Relaxed surfaces of FeV (I4/mcm)

Miller indices refer to the conventional cell with roughly a = 5.8 Å, c = 11.0 Å. A slab's termination, or an adsorbate's site, needn't be the most stable one. Unless it was free, the lattice is the bulk crystal's, which may come from another functional.

A (001) slab (32 Fe and 32 V atoms, net moment 6 μB), relaxed in PBEsol with the first 20 atoms held:
64
Lattice="5.8573 0 0 0 11.7145 0 0 0 25.5665" pbc="T T F"
V 3.911 0.982 11.698
V 0.982 1.947 11.698
V 4.875 3.911 11.698
V 1.947 4.875 11.698
V 3.911 6.839 11.698
V 0.982 7.804 11.698
V 4.875 9.768 11.698
V 1.947 10.732 11.698
Fe 0 0 12.783
Fe 2.929 2.929 12.783
Fe 0 5.857 12.783
Fe 2.929 8.786 12.783
V 1.947 0.982 13.868
V 4.875 1.947 13.868
V 0.982 3.911 13.868
V 3.911 4.875 13.868
V 1.947 6.839 13.868
V 4.875 7.804 13.868
V 0.982 9.768 13.868
V 3.911 10.732 13.868
Fe 5.789 0.572 7.199
Fe 2.86 2.357 7.199
V 4.836 3.445 7.909
V 1.907 11.199 7.909
V 2.263 4.292 8.272
V 5.192 10.351 8.272
V 3.95 1.056 8.643
V 1.021 1.873 8.643
V 4.178 6.874 8.888
V 1.249 7.769 8.888
Fe 4.141 4.64 9.563
Fe 1.213 10.004 9.563
Fe 0.74 4.085 9.812
Fe 3.669 10.558 9.812
Fe 2.296 6.151 9.895
Fe 5.224 8.492 9.895
Fe 2.122 0.547 10.031
Fe 5.051 2.382 10.031
Fe 5.715 0.083 10.322
Fe 2.786 2.845 10.322
Fe 5.815 6.106 10.312
Fe 2.886 8.537 10.312
Fe 0.143 0.083 15.245
Fe 3.071 2.845 15.245
Fe 0.042 6.106 15.255
Fe 2.971 8.537 15.255
Fe 3.735 0.547 15.535
Fe 0.807 2.382 15.535
Fe 3.562 6.151 15.671
Fe 0.633 8.492 15.671
Fe 5.117 4.085 15.754
Fe 2.189 10.558 15.754
Fe 1.716 4.64 16.003
Fe 4.645 10.004 16.003
V 1.679 6.874 16.679
V 4.608 7.769 16.679
V 1.908 1.056 16.923
V 4.836 1.873 16.923
V 3.594 4.292 17.294
V 0.665 10.351 17.294
V 1.022 3.445 17.657
V 3.95 11.199 17.657
Fe 0.069 0.572 18.367
Fe 2.997 2.357 18.367

A (001) slab (16 Fe and 16 V atoms, net moment 2.5 μB), relaxed in PBEsol with the first 12 atoms held:
32
Lattice="5.8573 0 0 0 5.8573 0 0 0 23.9" pbc="T T F"
Fe 0 0 11.117
Fe 2.167 0.762 11.117
Fe 5.095 2.167 11.117
Fe 2.929 2.929 11.117
Fe 0.762 3.691 11.117
Fe 3.691 5.095 11.117
V 3.911 0.982 12.783
V 0.982 1.947 12.783
V 4.875 3.911 12.783
V 1.947 4.875 12.783
Fe 0 0 13.868
Fe 2.929 2.929 13.868
V 2.02 0.908 7.421
V 4.949 2.02 7.421
V 0.908 3.837 7.421
V 3.837 4.949 7.421
Fe 0 0 8.271
Fe 2.929 2.929 8.271
V 3.915 0.987 9.41
V 0.987 1.942 9.41
V 4.87 3.915 9.41
V 1.942 4.87 9.41
V 1.971 0.958 15.054
V 4.899 1.971 15.054
V 0.958 3.887 15.054
V 3.887 4.899 15.054
Fe 0 0 16.176
Fe 2.929 2.929 16.176
Fe 3.727 0.798 16.723
Fe 0.798 2.131 16.723
Fe 5.059 3.727 16.723
Fe 2.131 5.059 16.723

A (112) slab (32 Fe and 32 V atoms, net moment 13.3 μB), relaxed in PBEsol with the first 22 atoms held:
64
Lattice="6.8876 0 0 0 8.2834 0 0 0 27.797" pbc="T T F"
V 2.828 6.213 12.136
Fe 4.105 0 12.244
Fe 4.105 4.142 12.244
Fe 0.661 5.135 12.244
Fe 0.661 7.29 12.244
V 5.382 6.213 12.351
Fe 0.013 2.071 13.105
V 1.993 0.682 13.246
V 1.993 3.46 13.246
V 4.562 2.071 13.441
Fe 6.304 0 13.898
Fe 6.304 4.142 13.898
V 1.158 6.213 14.356
V 3.727 4.824 14.551
V 3.727 7.601 14.551
Fe 5.706 6.213 14.692
V 0.337 2.071 15.446
Fe 1.615 0 15.553
Fe 5.058 0.993 15.553
Fe 5.058 3.148 15.553
Fe 1.615 4.142 15.553
V 2.892 2.071 15.661
Fe 4.748 8.17 7.626
Fe 3.904 5.856 7.749
V 5.961 6.129 8.022
V 1.587 4.685 8.109
V 1.902 7.701 8.225
Fe 3.282 1.227 8.71
Fe 3.387 3.556 8.656
Fe 6.735 0.099 8.946
V 5.425 2.069 8.976
Fe 6.593 4.026 9.018
V 1.203 2.06 9.166
Fe 2.575 6.081 9.582
V 4.397 7.612 9.904
V 4.538 4.901 10.085
V 0.199 6.3 10.179
Fe 1.969 4.118 10.631
Fe 2.036 8.243 10.564
V 3.601 2.055 10.94
V 6.222 0.628 11.251
V 6.232 3.432 11.295
Fe 1.328 2.031 11.42
Fe 4.392 6.172 16.377
V 6.385 4.77 16.546
V 6.376 7.574 16.502
V 2.119 6.196 16.857
Fe 3.683 4.102 17.233
Fe 3.751 8.259 17.166
V 5.52 2.158 17.618
V 1.182 0.759 17.712
V 1.323 3.47 17.893
Fe 3.145 1.94 18.215
V 4.517 6.202 18.631
V 0.294 6.211 18.821
Fe 6.014 8.168 18.779
Fe 5.872 4.241 18.851
Fe 2.438 5.369 19.087
Fe 2.333 7.698 19.141
V 3.817 3.559 19.572
V 4.133 0.544 19.688
V 6.646 1.987 19.775
Fe 1.816 1.714 20.048
Fe 0.971 4.028 20.171

A (213) slab (40 Fe and 40 V atoms, net moment 16.8 μB), relaxed in PBEsol with the first 26 atoms held:
80
Lattice="6.8876 0 0 2.4905 12.8583 0 0 0 24.6863" pbc="T T F"
Fe 6.596 10.729 10.478
Fe 1.907 6.301 11.011
Fe 4.105 1.873 11.544
V 4.483 11.13 11.622
Fe 0.661 2.833 11.799
V 6.217 6.792 11.817
Fe 2.504 12.509 11.843
V 2.828 3.902 11.973
V 3.648 8.184 11.985
Fe 8.794 10.303 12.077
V 5.382 3.846 12.181
V 7.053 12.422 12.168
V 1.993 0.956 12.337
Fe 8.197 8.098 12.311
Fe 7.549 4.915 12.354
V 6.217 9.476 12.532
Fe 4.105 5.875 12.61
Fe 6.304 1.447 13.143
Fe 4.105 9.877 13.676
V 1.993 6.276 13.753
V 3.727 1.938 13.949
Fe 7.549 10.837 13.931
Fe 6.901 7.655 13.975
V 1.158 3.331 14.117
V 2.828 11.906 14.105
Fe 6.304 5.449 14.208
Fe 5.457 12.312 7.23
Fe 5.01 9.605 7.436
V 6.628 8.125 7.535
Fe 2.728 11.511 7.501
Fe 3.979 4.389 7.632
V 5.357 0.429 7.776
Fe 3.56 1.809 7.885
V 1.624 3.268 8.034
V 6.018 5.014 7.981
Fe 4.699 6.997 7.957
V 2.615 9.367 8.039
V 1.155 0.695 8.122
Fe 6.096 2.551 8.108
V 1.74 6.387 8.23
V 6.91 10.736 8.176
Fe 4.54 11.186 9.051
Fe 6.708 6.763 9.375
Fe 2.619 4.761 9.452
Fe 3.129 7.528 9.469
V 4.406 3.218 9.607
V 3.642 0.275 9.719
V 8.762 11.66 9.661
V 5.252 8.83 9.809
Fe 2.061 2.391 9.981
V 7.095 4.392 10.071
V 7.85 8.715 10.073
V 6.286 1.566 10.226
Fe 3.157 9.677 10.212
Fe 1.351 0.175 10.262
V 4.521 5.793 10.269
V 5.431 11.691 14.337
V 4.583 7.495 14.382
V 1.959 8.934 14.529
Fe 5.673 3.146 14.573
Fe 5.049 0.153 14.659
V 3.838 4.611 14.715
Fe 1.546 0.987 14.79
Fe 6.208 9.422 15.234
V 6.481 1.409 15.821
Fe 1.548 5.099 15.843
V 3.757 9.828 15.99
V 7.19 7.002 16.092
V 8.018 11.259 16.121
Fe 3.449 0.406 16.231
Fe 4.308 2.598 16.32
V 2.17 2.652 16.296
Fe 4.974 6.181 16.297
V 2.917 7.149 16.33
V 6.409 4.27 16.389
V 3.919 12.423 16.58
Fe 8.18 9.092 16.707
Fe 5.757 10.905 16.944
Fe 3.489 4.667 17.042
Fe 5.25 8.372 17.008

A (110) slab (48 Fe and 48 V atoms, net moment 18.8 μB), relaxed in PBEsol with the first 34 atoms held:
96
Lattice="6.8876 0 0 -3.0745 13.237 0 0 0 26.9851" pbc="T T F"
Fe 5.642 1.655 11.422
Fe 0.661 8.273 11.422
V 1.82 3.962 11.733
V 4.483 5.966 11.733
V 3.727 10.58 11.733
V -0.498 12.584 11.733
Fe 0 0 12.415
Fe 2.199 1.655 12.415
Fe 4.397 3.309 12.415
Fe -0.292 4.964 12.415
Fe 1.907 6.618 12.415
Fe 4.105 8.273 12.415
Fe -0.584 9.928 12.415
Fe 1.615 11.582 12.415
V 4.311 0.653 13.097
V 0.086 2.657 13.097
V -0.67 7.271 13.097
V 1.993 9.275 13.097
Fe 3.152 4.964 13.408
Fe -1.829 11.582 13.408
V 1.742 0.457 14.486
Fe 6.29 0.794 14.486
Fe 4.994 2.516 14.486
V 2.655 2.852 14.486
V 5.319 4.856 14.486
V 0.985 5.071 14.486
V 3.648 7.076 14.486
Fe 1.309 7.412 14.486
Fe 0.013 9.134 14.486
V 4.562 9.471 14.486
V 0.337 11.475 14.486
V 2.892 11.69 14.486
Fe 3.152 4.964 15.563
Fe -1.829 11.582 15.563
Fe 4.103 10.355 7.103
V 6.002 3.648 7.702
V -0.887 7.587 7.694
Fe 2.434 6.709 7.942
V 1.803 9.34 7.867
Fe 3.622 12.809 7.914
V 4.347 0.797 8.001
Fe 1.613 11.56 8.147
Fe 4.117 8.313 8.207
Fe -0.645 9.903 8.305
Fe 1.832 1.466 8.489
Fe 4.167 3.1 8.479
Fe 0.146 5.44 8.517
Fe 6.118 1.614 8.957
V 1.695 3.714 8.958
V 4.582 5.826 9.001
V -0.388 12.456 8.989
Fe 0.768 7.868 9.073
V 3.681 10.601 9.191
Fe 2.235 5.952 10.052
Fe -2.555 12.79 10.074
Fe 3.61 4.212 10.32
V 2.058 12.728 10.341
V 3.589 1.7 10.397
V 6.011 3.724 10.39
V 2.875 8.157 10.389
V -1.443 8.442 10.377
V 1.088 10.284 10.357
Fe -1.255 10.871 10.356
V 0.988 1.696 10.571
V 0.011 6.163 10.605
V -0.804 7.149 15.772
V 2.125 9.405 15.772
V 4.382 0.707 15.935
V 0.006 2.615 15.936
Fe 1.877 6.477 16.547
Fe -0.564 10.062 16.547
Fe 0.001 0.044 16.617
Fe 2.195 1.661 16.571
Fe 4.392 3.273 16.616
Fe -0.313 4.877 16.612
Fe 4.107 8.275 16.583
Fe 1.63 11.675 16.604
Fe 0.667 8.274 17.099
V 1.954 4.002 17.294
V 4.301 5.81 17.328
V 3.906 10.742 17.328
V -0.638 12.547 17.291
Fe 5.638 1.658 17.929
V 0.271 6.274 18.307
V 2.675 8.022 18.304
V -1.347 8.532 18.303
V 1.057 10.28 18.301
V 0.876 1.44 18.434
V 3.514 1.87 18.435
V 5.859 3.777 18.46
V 2.35 12.775 18.457
Fe 3.669 4.071 18.898
Fe -2.349 12.474 18.898
Fe 2.362 5.92 18.958
Fe -1.032 10.634 18.956
Fe 0.663 8.279 19.536

A (101) slab (32 Fe and 32 V atoms, net moment 14.2 μB), relaxed in PBEsol with the first 22 atoms held:
64
Lattice="5.8573 0 0 0 12.468 0 0 0 24.9014" pbc="T T F"
V 4.875 5.415 11.074
V 1.947 11.649 11.074
V 0.982 1.55 11.242
Fe 2.929 3.482 11.158
V 3.911 7.784 11.242
Fe 0 9.716 11.158
Fe 5.095 3.124 11.831
Fe 2.167 9.358 11.831
V 3.911 1.097 12.094
V 0.982 7.331 12.094
Fe 2.929 5.911 12.451
Fe 0 12.145 12.451
V 0.982 4.492 12.808
V 3.911 10.726 12.808
Fe 2.167 2.464 13.071
Fe 5.095 8.698 13.071
Fe 0 2.106 13.743
V 3.911 4.039 13.659
Fe 2.929 8.34 13.743
V 0.982 10.273 13.659
V 1.947 0.174 13.827
V 4.875 6.408 13.827
Fe 2.403 5.101 7.548
Fe 5.06 11.532 7.549
V 4.184 0.908 7.832
V 1.461 6.993 7.831
Fe 0.172 3.002 7.901
V 0.924 0.697 8.596
Fe 0.282 5.336 8.598
Fe 2.988 11.349 8.68
V 4.002 6.738 8.753
V 2.17 3.065 8.897
V 4.978 9.25 8.903
Fe 4.113 4.441 9.032
Fe 0.834 10.831 8.983
V 1.966 8.714 9.613
V 4.79 2.25 9.717
Fe 2.826 1.027 9.806
Fe 0.078 7.408 9.783
V 2.115 5.74 10.232
V 5.012 12.01 10.203
Fe 0.632 3.884 10.311
Fe 3.652 10.131 10.435
Fe 0.724 7.926 14.466
Fe 3.56 1.705 14.591
V 2.083 6.046 14.699
V 5.044 12.316 14.669
Fe 5.755 4.562 15.096
Fe 3.007 10.649 15.118
V 1.861 3.339 15.184
V 4.895 9.343 15.288
Fe 1.184 1.147 15.869
Fe 3.762 7.225 15.918
V 5.099 2.523 16.005
V 2.049 8.806 15.998
V 1.074 11.319 16.149
Fe 0.059 6.708 16.221
Fe 3.211 0.252 16.304
V 3.853 4.892 16.305
Fe 3.101 2.587 17.001
V 1.255 4.681 17.069
V 4.39 11.063 17.07
Fe 5.332 0.488 17.353
Fe 2.132 6.524 17.353

A (102) slab (48 Fe and 48 V atoms, net moment 8.4 μB), relaxed in PBEsol with the first 32 atoms held:
96
Lattice="5.8573 0 0 0 16.074 0 0 0 25.6709" pbc="T T F"
Fe 2.167 0.055 11.311
V 3.911 5.68 11.291
Fe 3.691 8.092 11.311
V 1.947 13.717 11.291
V 0.982 2.059 11.714
V 4.875 10.096 11.714
Fe 2.929 3.518 11.833
Fe 0 7.537 11.833
Fe 2.929 11.555 11.833
Fe 0 15.574 11.833
V 0.982 4.977 11.951
V 4.875 13.014 11.951
V 3.911 1.356 12.375
Fe 2.167 6.981 12.354
V 1.947 9.393 12.375
Fe 3.691 15.018 12.354
V 4.875 3.545 13.296
Fe 5.095 5.957 13.316
V 0.982 11.582 13.296
Fe 0.762 13.994 13.316
V 3.911 7.962 13.72
V 1.947 15.999 13.72
Fe 0 1.384 13.838
Fe 2.929 5.402 13.838
Fe 0 9.421 13.838
Fe 2.929 13.439 13.838
V 1.947 2.842 13.956
V 3.911 10.879 13.956
Fe 0.762 4.847 14.36
V 0.982 7.259 14.38
Fe 5.095 12.884 14.36
V 4.875 15.296 14.38
Fe 2.451 4.481 7.463
Fe 3.406 12.518 7.463
V 2.17 1.787 7.686
V 0.777 6.21 7.703
V 3.687 9.824 7.686
V 5.08 14.247 7.703
Fe 2.87 7.416 7.903
Fe 2.988 15.453 7.903
V 4.785 0.903 7.977
Fe 0.11 4.285 7.98
V 1.072 8.94 7.977
Fe 5.747 12.322 7.98
Fe 4.048 2.908 8.308
Fe 1.809 10.945 8.308
V 3.999 5.452 8.548
V 1.858 13.489 8.548
Fe 0.618 2.319 8.973
Fe 5.239 10.356 8.973
V 4.876 7.854 9.4
V 0.981 15.891 9.4
V 2.028 4.089 9.639
V 3.829 12.126 9.639
Fe 0.102 5.756 9.889
V 2.013 7.135 9.895
Fe 5.755 13.793 9.889
V 3.844 15.172 9.895
Fe 2.777 1.732 9.987
Fe 3.081 9.769 9.987
Fe 5.007 1.14 10.222
Fe 0.851 9.177 10.222
V 4.842 3.462 10.476
V 1.015 11.499 10.476
V 3.944 1.44 15.195
V 1.913 9.477 15.195
Fe 3.779 3.762 15.449
Fe 2.078 11.799 15.449
Fe 0.152 3.17 15.684
Fe 5.705 11.207 15.684
V 4.942 5.804 15.776
Fe 3.031 7.183 15.782
V 0.916 13.841 15.776
Fe 2.826 15.219 15.782
V 0.9 0.813 16.032
V 4.957 8.85 16.032
V 1.947 5.084 16.271
V 3.91 13.121 16.271
Fe 2.31 2.583 16.698
Fe 3.547 10.62 16.698
V 1.07 7.487 17.123
V 4.787 15.524 17.123
Fe 4.738 1.994 17.363
Fe 1.12 10.031 17.363
Fe 2.818 0.617 17.691
V 4.001 3.999 17.694
Fe 3.039 8.654 17.691
V 1.856 12.036 17.694
Fe 5.798 5.523 17.767
Fe 0.059 13.56 17.767
V 0.758 3.115 17.985
V 3.706 6.729 17.968
V 5.099 11.152 17.985
V 2.152 14.766 17.968
Fe 0.478 0.42 18.208
Fe 5.379 8.457 18.208

A (211) slab (40 Fe and 40 V atoms, net moment 18 μB), relaxed in PBEsol with the first 29 atoms held:
80
Lattice="6.8876 0 0 -0.5839 10.757 0 0 0 27.1253" pbc="T T F"
V 0.921 0.63 11.522
V 3.476 0.829 11.605
Fe 1.907 6.108 11.563
V 4.483 5.243 11.942
V 1.993 8.823 11.957
Fe 4.105 7.635 12.201
V 6.139 2.679 12.377
Fe 3.8 2.989 12.506
Fe 5.642 0.315 12.558
Fe 6.304 9.162 12.838
Fe 0.661 7.253 13.117
Fe 2.504 4.578 13.169
V 0.165 4.889 13.299
Fe 1.615 10.689 13.475
V 1.82 2.324 13.734
V 3.727 9.502 13.718
Fe 4.397 1.459 14.112
V 2.828 6.739 14.07
V 5.382 6.937 14.153
V 0.086 0.595 14.49
V 4.483 4.174 14.505
Fe 6.596 2.987 14.749
V 1.158 8.787 14.925
Fe 0.661 6.423 15.106
Fe 5.706 9.098 15.054
Fe 1.907 4.514 15.386
Fe 3.152 2.604 15.666
Fe 4.41 10.687 15.717
V 2.655 0.24 15.847
Fe 6.143 0.641 7.205
V 1.885 0.607 7.676
Fe 5.364 3.046 7.787
Fe 2.753 9.013 7.765
Fe 0.376 9.216 7.827
Fe 3.717 6.817 7.905
V 3.085 3.356 8.397
V 6.069 7.377 8.473
Fe 4.869 9.322 8.569
V 4.489 0.933 8.781
V 0.861 5.335 9.115
Fe 0.283 0.271 9.166
V 5.209 5.119 9.159
Fe 1.486 7.431 9.274
V -0.029 2.687 9.37
Fe 2.288 1.664 9.606
Fe 3.014 5.224 9.625
V 2.127 9.909 9.652
V 3.737 7.434 10.026
Fe 4.384 3.165 10.234
Fe -0.013 8.99 10.283
Fe 5.659 1.234 10.636
V 4.652 9.61 10.882
Fe 6.61 4.544 10.974
V 1.903 3.493 11.12
V 6.384 6.985 11.118
Fe 4.195 6.017 15.974
V 6.407 4.904 16.314
V 3.829 8.428 16.322
V 5.232 2.044 16.573
V 0.859 2.157 16.598
Fe 6.374 7.559 16.777
V -0.464 10.195 16.944
V 1.968 6.547 17.065
Fe 1.65 8.966 17.377
V 3.895 4.193 17.487
Fe 1.612 4.097 17.756
Fe 2.908 1.976 17.857
Fe 3.589 10.631 17.895
V 4.765 6.562 18.212
V 6.343 3.539 18.53
Fe 5.172 9.073 18.499
V 1.866 0.065 18.593
Fe 6.324 0.911 18.618
Fe 0.071 5.803 18.618
V 0.244 7.96 18.905
V 3.111 8.352 18.922
V 4.431 2.016 19.208
V 2.293 5.436 19.305
Fe 1.195 2.312 19.361
Fe 4.591 4.757 19.494

A (103) slab (32 Fe and 32 V atoms, net moment 13.7 μB), relaxed in PBEsol with the first 24 atoms held:
64
Lattice="5.8573 0 0 -2.9286 10.3671 0 0 0 26.6179" pbc="T T F"
V 3.911 4.126 11.053
Fe 2.929 1.9 11.167
V 0.982 10.041 11.28
Fe 3.691 6.488 11.539
V 0.982 3.308 11.565
Fe 0 5.843 11.944
Fe 2.167 5.197 12.348
V -0.982 8.377 12.323
V 4.875 1.644 12.607
Fe 2.929 9.785 12.721
V 1.947 7.56 12.835
V 1.947 0.826 13.119
Fe -0.762 4.006 13.094
Fe 2.929 3.361 13.498
Fe 0.762 2.715 13.903
V 3.911 5.895 13.877
V 0.982 9.529 14.162
Fe 0 7.303 14.276
V 0.982 5.078 14.389
Fe 3.691 1.524 14.649
V -1.947 8.712 14.674
Fe 0 0.879 15.053
V 4.875 3.413 15.432
Fe 2.167 0.233 15.458
Fe 4.022 1.82 7.63
Fe 0.089 3.257 7.689
V 0.97 5.094 7.706
Fe 0.611 1.06 8.197
Fe 2.99 6.591 8.154
V 3.864 4.345 8.258
V -2.078 8.985 8.289
V 1.163 7.96 8.519
Fe 1.826 10.026 8.985
Fe 2.687 0.709 9.086
V 2.048 2.965 9.189
V -1.012 6.549 9.56
V 4.889 2.109 9.737
Fe -0.018 4.437 9.711
Fe -0.556 8.978 9.825
V 2.016 5.736 9.958
Fe 3.015 8.415 10.459
V 0.862 0.39 10.672
Fe 0.894 7.627 10.78
Fe 2.952 4.881 15.727
V 1.876 7.136 15.711
V 1.982 2.656 15.883
Fe 1.986 9.539 16.207
V -0.898 6.343 16.31
Fe -0.123 8.669 16.572
V 3.773 1.007 17.096
V 0.948 4.635 17.209
Fe 3.421 8.155 17.151
Fe 0.056 2.358 17.367
V 0.996 0.157 17.456
V 3.772 3.774 17.69
Fe 3.183 6.027 17.885
Fe 1.096 7.038 18.008
V 1.689 9.142 18.487
V 1.934 2.459 18.636
V -0.874 7.976 18.69
Fe 2.741 0.017 18.828
Fe -0.563 5.457 18.801
V 4.738 1.854 19.049
Fe 1.89 4.772 19.233

A (111) slab (48 Fe and 48 V atoms, net moment 16 μB), relaxed in PBEsol with the first 36 atoms held:
96
Lattice="8.2834 0 0 -4.1417 11.7599 0 0 0 26.189" pbc="T T F"
Fe 6.213 3.342 11.117
Fe 0 6.267 11.156
Fe 4.142 6.267 11.156
Fe -2.071 9.192 11.196
V 2.071 5.012 11.413
V 4.824 1.403 11.539
V 7.601 1.403 11.539
Fe 0.993 2.963 12.125
Fe 3.148 2.963 12.125
Fe 0 8.843 12.125
Fe 4.142 8.843 12.125
V 2.071 10.643 12.074
V -2.071 7.043 12.177
V -0.682 4.522 12.712
V 4.824 4.522 12.712
V 2.071 0.914 12.838
Fe 6.213 2.583 13.134
Fe 2.071 8.493 13.055
Fe 0 11.418 13.095
Fe 4.142 11.418 13.095
V -2.071 10.162 13.351
V 0.682 6.554 13.477
V 3.46 6.554 13.477
V 2.071 4.033 14.012
V 6.213 0.433 14.115
Fe 0 2.233 14.064
Fe 4.142 2.233 14.064
Fe -0.993 8.113 14.064
Fe 5.135 8.113 14.064
V 0.682 9.673 14.651
V 3.46 9.673 14.651
V -2.071 6.064 14.777
Fe 2.071 1.883 14.993
Fe 0 4.809 15.033
Fe 4.142 4.809 15.033
Fe 2.071 7.734 15.072
V -1.785 6.953 7.815
V 0.623 2.661 7.875
Fe 0.088 8.371 7.885
Fe 2.093 10.146 7.857
V 3.646 3.074 7.978
Fe -0.653 4.615 8.055
Fe 5.342 4.728 8.073
V 2.487 8.172 8.222
Fe 4.221 11.084 8.175
V 2.242 0.339 8.442
Fe -0.111 10.67 8.502
Fe -2.269 9.709 8.839
Fe 1.936 4.191 8.855
V 0.701 6.127 8.92
V 6.225 2.649 9.023
V 3.491 5.774 8.957
Fe -0.072 1.286 9.246
Fe 4.249 1.3 9.203
V 2.023 11.738 9.596
V 4.865 7.795 9.72
Fe 3.577 9.645 9.841
V -0.676 8.059 9.9
V 6.239 5.388 10.042
Fe 1.241 9.499 9.961
Fe 4.095 3.808 10.131
Fe 0.043 3.799 10.201
V 2.123 2.018 10.256
V -0.635 11.02 10.8
V -3.341 11.199 10.82
V 2.121 7.648 10.906
V 6.163 3.428 15.283
V 0.635 0.056 15.389
V -0.801 11.637 15.369
V -2.123 9.058 15.933
Fe -0.043 7.277 15.988
V 2.044 5.688 16.147
Fe 4.188 7.268 16.058
Fe 7.043 1.577 16.228
Fe 4.707 1.431 16.348
V 0.676 3.017 16.289
V 3.419 3.281 16.469
V 2.119 11.098 16.593
Fe 0.072 9.79 16.943
Fe 4.034 9.776 16.986
V 4.792 5.301 17.232
V 2.058 8.427 17.166
Fe 2.269 1.367 17.35
V -0.701 4.949 17.27
Fe -1.936 6.885 17.334
Fe 0.111 0.406 17.687
V -2.242 10.737 17.747
V 5.796 2.904 17.967
Fe -0.079 11.752 18.014
Fe 2.941 6.348 18.116
Fe 0.653 6.461 18.134
V 4.638 8.001 18.212
Fe 6.19 0.93 18.332
Fe -0.088 2.705 18.304
V -0.623 8.415 18.314
V 1.785 4.122 18.374

A (114) slab (40 Fe and 40 V atoms, net moment 17.2 μB), relaxed in PBEsol with the first 30 atoms held:
80
Lattice="8.2834 0 0 4.1417 9.9449 0 0 0 25.5586" pbc="T T F"
V 6.213 6.141 10.648
Fe 10.354 9.117 10.671
V 6.213 1.49 11.132
Fe 5.135 8.22 11.268
Fe 7.29 8.22 11.268
V 10.354 5.005 11.403
V 2.071 0.354 11.887
Fe 10.354 7.322 11.864
V 4.824 3.848 12.171
V 7.601 3.848 12.171
Fe 4.142 1.523 12.414
Fe 8.283 1.523 12.414
Fe 4.142 6.495 12.414
Fe 8.283 6.495 12.414
V 8.965 9.142 12.656
V 11.743 9.142 12.656
V 2.071 2.691 12.94
Fe 6.213 5.668 12.963
V 6.213 7.985 13.424
Fe 3.148 4.77 13.559
Fe 9.277 4.77 13.559
V 6.213 1.555 13.695
Fe 6.213 3.873 14.156
V 10.354 6.849 14.179
V 0.682 0.398 14.463
V 3.46 0.398 14.463
Fe 4.142 3.045 14.705
Fe 8.283 3.045 14.705
Fe 4.142 8.018 14.705
Fe 8.283 8.018 14.705
Fe 6.213 3.645 7.48
V 10.354 6.906 7.542
V 0.522 0.619 7.796
V 3.62 0.619 7.796
Fe 3.991 8.186 7.964
Fe 8.434 8.186 7.964
Fe 2.071 2.604 8.212
Fe 3.974 3.71 8.214
Fe 8.452 3.71 8.214
V 4.828 5.824 8.156
V 7.597 5.824 8.156
V 10.354 9.5 8.505
Fe 5.096 1.748 8.646
Fe 7.329 1.748 8.646
V 10.354 5.048 8.907
V 6.213 8.362 9.046
Fe 2.071 0.665 9.455
V 6.213 3.767 9.67
V 3.487 7.267 9.874
V 8.938 7.267 9.874
Fe 4.172 0.074 10.226
Fe 8.253 0.074 10.226
Fe 4.174 4.98 10.24
Fe 8.251 4.98 10.24
V 3.448 2.528 10.329
V 8.978 2.528 10.329
V 4.825 5.717 14.918
V 7.6 5.717 14.918
V 10.354 9.175 15.256
Fe 2.071 2.078 15.406
V 2.071 4.545 15.694
Fe 5.067 1.376 16.015
Fe 7.358 1.376 16.015
V 6.213 8.019 16.009
V 6.213 3.461 16.406
V 3.437 6.872 16.697
V 8.989 6.872 16.697
Fe 4.098 9.329 16.759
Fe 8.327 9.329 16.759
Fe 2.071 0.287 16.87
Fe 4.209 4.569 16.963
Fe 8.216 4.569 16.963
V 3.481 2.369 17.155
V 8.944 2.369 17.155
V 6.213 5.91 17.403
V 6.213 0.482 17.727
Fe 10.354 8.217 17.921
V 2.071 4.966 17.994
Fe 4.973 7.872 18.203
Fe 7.452 7.872 18.203

A (100) slab (32 Fe and 32 V atoms, net moment 15.9 μB), relaxed in PBEsol with the first 24 atoms held:
64
Lattice="5.8573 0 0 0 11.0065 0 0 0 26.2745" pbc="T T F"
V 4.875 1.667 11.191
V 0.982 3.837 11.191
V 0.982 7.17 11.191
V 4.875 9.34 11.191
V 1.947 1.667 12.155
V 3.911 3.837 12.155
V 3.911 7.17 12.155
V 1.947 9.34 12.155
Fe 3.691 0 12.375
Fe 2.167 5.503 12.375
Fe 0 0 13.137
Fe 0 2.752 13.137
Fe 0 5.503 13.137
Fe 0 8.255 13.137
Fe 2.167 0 13.899
Fe 3.691 5.503 13.899
V 3.911 1.667 14.119
V 1.947 3.837 14.119
V 1.947 7.17 14.119
V 3.911 9.34 14.119
V 0.982 1.667 15.084
V 4.875 3.837 15.084
V 4.875 7.17 15.084
V 0.982 9.34 15.084
Fe 0.118 6.615 7.078
Fe 0.092 8.836 7.645
Fe 1.741 10.973 7.923
Fe 4.111 5.592 8.138
V 3.637 9.559 8.321
V 2.115 4.029 8.449
V 2.026 7.061 8.448
V 3.776 1.382 8.471
Fe 0.648 5.438 9.029
Fe 5.212 10.904 8.959
V 4.97 7.405 9.245
V 1.023 1.635 9.341
V 4.849 3.748 9.376
V 1.136 9.342 9.477
Fe 2.928 2.739 10.131
Fe 2.991 0.05 10.178
Fe 2.883 5.483 10.183
Fe 3.037 8.273 10.215
Fe 5.12 5.497 10.846
Fe 0.684 0.048 10.937
Fe 0.684 5.552 15.338
Fe 5.12 11 15.429
Fe 3.037 2.77 16.06
Fe 2.991 5.553 16.096
Fe 2.928 8.243 16.144
Fe 2.883 10.986 16.092
V 1.136 3.839 16.798
V 1.023 7.138 16.934
V 4.849 9.251 16.898
V 4.97 1.901 17.029
Fe 0.648 10.941 17.246
Fe 5.212 5.401 17.316
V 2.026 1.558 17.826
V 3.776 6.885 17.804
V 2.115 9.532 17.826
V 3.637 4.056 17.953
Fe 4.111 0.089 18.137
Fe 1.741 5.47 18.352
Fe 0.092 3.333 18.63
Fe 0.118 1.112 19.197
